Relaxed point defects in BiAlO3 (R3c)

Each is one defect in a periodic cell, named by the atoms that it adds and removes. Nearby atoms may have rearranged, and its site needn't be the most stable one. Unless it was free, the lattice is the bulk crystal's, which may come from another functional.

Al in place of one O atom (Al17Bi16O47, charge -2, atomic moments summing to 0.8 μB), loosely relaxed in r2SCAN:
80
Lattice="-5.3726 -9.3057 0 -10.7452 0 0 -5.3726 -3.1019 -8.9051" pbc="T T T"
Al -18.794 -10.869 -8.269
Al -13.424 -10.848 -8.283
Al -16.067 -6.214 -8.272
Al -10.806 -6.27 -8.084
O -6.745 -2.774 -7.47
O -14.779 -2.628 -7.492
O -17.503 -7.063 -7.368
O -14.831 -7.309 -7.32
O -14.786 -11.605 -7.17
O -12.289 -6.866 -7.209
O -12.128 -2.507 -7.186
Bi -16.435 -9.152 -7.055
O -9.378 -7.04 -7.137
O -10.61 -4.667 -7.134
O -18.692 -9.353 -7.002
O -13.346 -9.399 -7.017
O -15.863 -4.933 -6.982
Bi -8.294 -4.664 -6.994
Bi -13.56 -4.661 -6.914
Bi -10.812 -9.884 -6.236
Al -5.383 -3.33 -6.244
Al -13.421 -7.71 -5.969
Al -10.847 -3.141 -5.976
Al -8.121 -7.702 -5.888
Bi -13.963 -10.686 -5.242
O -13.7 -6.082 -5.103
O -7.944 -6.05 -5.054
O -16.181 -10.789 -4.988
O -17.285 -8.319 -5.004
O -9.326 -3.803 -5.022
O -14.583 -3.638 -5.001
O -11.977 -4.11 -4.905
O -6.598 -3.811 -4.925
Bi -8.394 -10.789 -4.82
O -14.638 -8.603 -4.82
Bi -10.8 -6.104 -4.657
O -12.025 -8.066 -4.627
Bi -5.532 -6.182 -4.592
O -9.252 -8.282 -4.519
Al -16.192 -9.268 -3.752
Al -13.373 -4.676 -3.799
Al -8.105 -4.636 -3.786
Al -6.534 -2.35 -3.832
Al -10.714 -9.077 -3.561
O -12.122 -10.092 -2.895
O -9.52 -5.445 -2.867
O -15.949 -7.673 -2.754
O -12.137 -5.764 -2.825
O -14.844 -5.397 -2.846
O -7.921 -3.038 -2.826
O -4.033 -1.014 -2.757
O -6.783 -9.819 -2.652
O -6.748 -5.54 -2.746
O -14.845 -10.123 -2.631
Bi -13.581 -7.804 -2.646
O -13.046 -3.144 -2.619
Bi -8.17 -7.66 -2.393
Bi -10.807 -2.965 -2.437
O -10.575 -7.857 -2.271
Bi -4.823 -3.275 -2.145
Al -7.997 -1.556 -1.6
Al -10.762 -6.163 -1.482
Al -5.381 -6.207 -1.478
Al -2.585 -1.42 -1.524
O -13.192 -9.191 -0.696
O -10.857 -4.454 -0.739
O -8.307 -9.113 -0.65
O -14.599 -6.902 -0.577
O -6.398 -2.188 -0.56
O -11.744 -2.008 -0.556
O -6.617 -7.168 -0.511
O -9.199 -6.635 -0.456
Bi -16.177 -9.152 -0.437
O -5.526 -4.69 -0.385
O -9.115 -2.438 -0.376
Bi -10.915 -9.347 -0.212
O -11.918 -6.893 -0.2
O -3.627 -2.268 -0.184
Bi -8.069 -4.602 -0.145
Bi -2.871 -4.63 -0.132
